Relaxed surfaces of RbTl2BiSe3 (P213)

Miller indices refer to the conventional cell with roughly a = 9.7 Å. A slab's termination, or an adsorbate's site, needn't be the most stable one. Unless it was free, the lattice is the bulk crystal's, which may come from another functional.

A (100) slab (8 Bi, 8 Rb, 24 Se and 16 Tl atoms), relaxed in r2SCAN+rVV10:
56
Lattice="9.646 0 0 0 9.646 0 0 0 34.3784" pbc="T T F"
Se 6.165 4.718 8.008
Tl 6.592 1.713 8.307
Tl 3.374 3.403 8.378
Se 9.382 2.181 8.941
Rb 9.272 5.469 9.264
Bi 0.368 9.328 9.551
Se 2.94 6.009 9.889
Se 7.615 8.376 10.128
Rb 4.328 9.1 10.196
Bi 5.478 5.254 10.496
Se 4.873 2.671 11.169
Tl 1.698 3.139 11.668
Se 1.431 0.043 11.981
Tl 7.841 1.823 11.971
Se 8.414 4.917 12.661
Tl 1.963 6.693 12.877
Tl 8.005 7.961 13.13
Se 4.961 7.655 13.327
Bi 4.374 0.437 14.332
Rb 5.315 4.353 14.277
Se 2.05 3.412 14.721
Se 6.818 1.316 15.004
Rb 0.444 0.386 15.232
Bi 9.212 4.332 15.188
Se 0.131 6.772 16.128
Tl 3.197 6.437 16.374
Tl 6.734 7.674 16.656
Se 3.483 9.459 16.796
Se 6.163 4.636 17.583
Tl 2.912 2.851 17.722
Tl 6.449 1.614 18.004
Se 9.515 1.949 18.25
Rb 9.202 5.209 19.146
Bi 0.434 9.155 19.191
Se 2.828 6.139 19.374
Se 7.596 8.235 19.657
Bi 5.272 5.26 20.046
Rb 4.331 9.176 20.101
Se 4.685 2.832 21.052
Tl 1.641 3.138 21.248
Tl 7.683 1.87 21.501
Se 1.232 0.094 21.717
Se 8.215 4.866 22.397
Tl 1.805 6.646 22.407
Tl 7.948 7.962 22.711
Se 4.773 7.494 23.209
Bi 4.168 0.431 23.882
Rb 5.318 4.277 24.183
Se 2.031 3.553 24.251
Se 6.706 1.186 24.489
Bi 9.278 4.505 24.827
Rb 0.374 0.647 25.115
Se 0.264 7.004 25.437
Tl 6.272 8.226 26
Tl 3.054 6.536 26.072
Se 3.481 9.541 26.37

A (110) slab (8 Bi, 8 Rb, 24 Se and 16 Tl atoms), relaxed in r2SCAN+rVV10 with the first 22 atoms held:
56
Lattice="9.646 0 0 0 13.6414 0 0 0 28.809" pbc="T T F"
Tl 7.726 3.41 12.004
Se 4.712 4.446 12.239
Bi 4.356 0.66 12.699
Tl 1.665 4.466 12.699
Rb 9.212 7.434 12.699
Tl 6.743 10.927 12.699
Rb 0.433 0 13.312
Bi 5.29 6.821 13.359
Se 2.818 7.857 13.578
Se 6.828 0.879 13.736
Se 3.469 12.145 14.038
Se 8.292 4.906 14.771
Se 2.005 2.531 15.074
Se 7.641 9.195 15.231
Bi 0.467 10.231 15.45
Rb 5.256 3.41 15.497
Bi 9.179 2.75 16.11
Tl 1.92 6.125 16.11
Rb 4.389 9.618 16.11
Tl 6.488 12.586 16.11
Se 9.535 12.606 16.57
Tl 2.903 0 16.805
Se 8.348 11.535 8.058
Se 2.04 9.321 8.496
Rb 5.218 10.367 8.501
Se 7.363 2.526 8.686
Bi 0.174 3.426 8.708
Rb 4.139 2.661 9.194
Tl 6.464 5.67 9.282
Tl 1.452 12.428 9.315
Bi 9.186 9.425 9.399
Se 9.339 5.832 9.781
Tl 2.868 6.947 10.24
Se 4.847 13.171 10.331
Tl 7.843 13.613 10.355
Se 1.231 2.111 10.782
Se 6.105 8.159 11.154
Tl 3.256 10.295 11.661
Se 0.15 10.687 11.763
Se 4.973 6.365 17.046
Tl 8.079 6.757 17.148
Se 1.282 8.892 17.655
Se 6.054 1.299 18.027
Tl 3.02 3.439 18.454
Se 0.024 3.88 18.478
Tl 7.691 10.105 18.569
Se 4.516 11.219 19.028
Bi 4.363 7.626 19.41
Tl 6.275 4.624 19.494
Tl 1.641 11.382 19.527
Rb 8.962 0.749 19.615
Se 2.54 0.884 20.123
Bi 4.997 13.626 20.101
Rb 0.395 6.685 20.308
Se 6.863 7.731 20.313
Se 3.525 5.517 20.752

A (111) slab (16 Bi, 16 Rb, 48 Se and 32 Tl atoms), relaxed in r2SCAN+rVV10 with the first 36 atoms held:
112
Lattice="13.6414 0 0 0 23.6277 0 0 0 27.0382" pbc="T T F"
Bi 6.821 3.938 11.793
Bi 0 15.752 11.793
Tl 3.41 1.166 12.093
Tl 10.927 2.371 12.093
Tl 6.125 8.278 12.093
Tl 10.231 12.98 12.093
Tl 4.106 14.184 12.093
Tl 12.946 20.091 12.093
Se 0.879 2.899 12.988
Se 8.892 9.603 12.988
Se 3.87 11.125 12.988
Se 7.7 14.713 12.988
Se 2.071 21.417 12.988
Se 10.691 22.939 12.988
Tl 0 7.876 13.229
Tl 6.821 19.69 13.229
Rb 7.434 0.354 13.519
Rb 3.41 5.199 13.519
Rb 9.618 6.261 13.519
Rb 0.613 12.168 13.519
Rb 10.231 17.013 13.519
Rb 2.797 18.075 13.519
Rb 0 0 14.52
Rb 6.821 11.814 14.52
Se 4.906 2.302 14.679
Se 9.195 3.098 14.679
Tl 12.586 4.547 14.731
Se 6.361 6.414 14.679
Tl 3.41 8.626 14.731
Tl 11.286 10.454 14.731
Se 11.727 14.115 14.679
Se 2.374 14.912 14.679
Tl 5.765 16.361 14.731
Se 13.181 18.228 14.679
Tl 10.231 20.44 14.731
Tl 4.466 22.268 14.731
Rb 2.759 2.337 7.888
Rb 3.482 12.866 7.913
Rb 10.506 1.131 8.054
Se 13.283 2.602 8.959
Rb 6.874 19.6 9.037
Tl 4.775 6.771 9.141
Rb 13.547 7.887 9.062
Se 4.819 9.999 9.06
Tl 12.27 12.672 9.102
Se 6.079 14.345 9.134
Tl 11.672 18.304 9.135
Se 11.745 21.831 9.081
Se 2.546 22.956 9.11
Tl 9.961 4.632 9.228
Se 9.379 11.391 9.195
Tl 5.728 0.664 9.276
Tl 3.251 16.445 9.254
Se 1.494 13.932 10.438
Se 8.272 2.037 10.478
Se 4.499 3.626 10.461
Se 7.735 6.112 10.51
Se 11.331 15.426 10.469
Se 0.892 17.962 10.518
Bi 10.144 9.321 10.628
Bi 0.597 4.325 10.75
Bi 7.389 16.018 10.682
Bi 3.355 20.995 10.682
Bi 9.67 21.95 10.719
Bi 2.778 10.169 10.753
Tl 6.795 11.823 10.771
Tl 0.032 23.612 10.755
Se 11.98 5.749 11.165
Se 2.555 7.493 11.161
Se 12.622 10.284 11.189
Se 5.262 17.649 11.238
Se 9.468 19.306 11.181
Se 5.837 22.032 11.188
Se 1.004 10.01 15.939
Se 4.44 19.539 15.916
Se 11.267 7.677 15.98
Se 1.318 5.924 16.102
Se 7.868 21.854 16.145
Bi 2.657 2.368 16.206
Bi 9.501 14.134 16.212
Se 8.127 17.729 16.174
Bi 10.286 1.232 16.307
Bi 7.653 8.252 16.274
Bi 3.302 12.989 16.403
Bi 0.785 20.011 16.35
Tl 0.011 15.691 16.594
Tl 6.825 3.913 16.657
Se 12.727 2.338 16.841
Se 5.778 14.072 16.841
Se 2.561 23.348 16.83
Se 5.42 9.68 16.855
Se 9.384 11.512 16.859
Se 12.211 21.56 16.885
Bi 13.602 7.951 17.21
Bi 6.711 19.717 17.238
Tl 4.648 6.549 17.52
Tl 11.443 18.12 17.497
Tl 5.639 0.779 17.564
Tl 10.11 4.93 17.607
Tl 12.545 12.563 17.628
Tl 3.264 16.546 17.601
Se 3.818 3.196 18.424
Se 7.689 6.665 18.38
Se 10.66 15.007 18.43
Se 0.8 18.449 18.44
Se 9.005 1.888 18.488
Se 2.016 13.864 18.494
Tl 6.848 11.697 18.576
Tl 0.131 23.586 18.552
Rb 0.696 4.307 19.04
Rb 7.458 15.914 19.037
Rb 9.68 22.22 19.013

A (201) slab (12 Bi, 12 Rb, 36 Se and 24 Tl atoms), relaxed in r2SCAN+rVV10 with the first 28 atoms held:
84
Lattice="9.646 0 0 0 21.569 0 0 0 28.174" pbc="T T F"
Tl 6.488 8.705 12.264
Bi 0.467 6.262 12.382
Se 7.641 5.21 12.502
Tl 2.903 9.926 12.59
Se 9.535 8.869 12.694
Bi 4.356 17.881 12.8
Se 0.111 14.129 12.959
Tl 3.158 13.686 13.086
Rb 4.389 5.889 13.202
Se 6.177 11.582 13.323
Se 8.292 0.996 13.422
Rb 0.433 17.449 13.59
Se 6.828 18.417 13.714
Tl 6.743 14.68 13.867
Tl 1.92 2.575 14.307
Se 2.005 20.407 14.46
Rb 5.256 21.375 14.584
Se 3.469 16.259 14.752
Se 1.354 5.674 14.851
Rb 9.212 11.366 14.972
Tl 7.981 3.569 15.088
Se 4.934 3.126 15.215
Bi 9.179 20.943 15.374
Se 4.712 8.386 15.48
Tl 7.726 7.329 15.584
Se 2.818 12.045 15.672
Bi 5.29 10.993 15.792
Tl 1.665 8.55 15.91
Tl 6.669 21.539 7.897
Bi 0.21 19.1 8.118
Se 7.389 18.293 8.434
Se 9.51 0.129 8.46
Tl 2.763 5.191 8.705
Rb 4.171 18.718 8.71
Tl 3.387 1.609 8.784
Bi 3.824 9.495 8.9
Se 6.218 2.844 9.118
Rb 9.599 8.966 9.14
Se 0.043 5.714 9.241
Se 8.515 13.805 9.206
Se 6.33 9.951 9.394
Tl 6.806 5.935 9.611
Se 2.162 11.629 9.89
Rb 5.311 12.99 10.173
Tl 1.613 15.189 10.207
Se 1.306 18.443 10.497
Rb 9.3 2.727 10.587
Se 3.222 7.585 10.582
Tl 7.859 16.471 10.816
Se 4.844 16.157 10.854
Se 4.784 21.25 10.988
Bi 9.195 12.218 11.137
Se 2.96 3.33 11.349
Tl 7.81 20.187 11.26
Bi 5.46 2.272 11.585
Tl 1.658 21.36 11.585
Bi 0.637 14.983 16.589
Tl 6.481 17.465 16.588
Se 7.783 13.925 16.824
Tl 2.987 18.637 16.914
Bi 4.372 5.038 17.037
Se 9.607 17.575 17.186
Se 0.021 1.098 17.32
Tl 3.036 0.785 17.357
Se 8.045 9.67 17.592
Rb 4.477 14.528 17.587
Se 6.129 20.381 17.677
Tl 6.436 2.066 17.967
Rb 0.488 4.265 18.001
Se 6.985 5.626 18.284
Tl 1.983 11.321 18.563
Se 1.507 7.305 18.779
Se 4.866 11.541 18.933
Se 3.692 3.451 18.968
Rb 4.776 8.289 19.034
Se 1.395 14.411 19.056
Bi 8.647 7.76 19.274
Tl 8.21 15.646 19.39
Tl 7.586 12.064 19.469
Rb 8.994 20.106 19.464
Se 4.687 17.126 19.714
Se 2.566 20.531 19.74
Bi 5.033 19.724 20.056
Tl 1.846 17.286 20.277
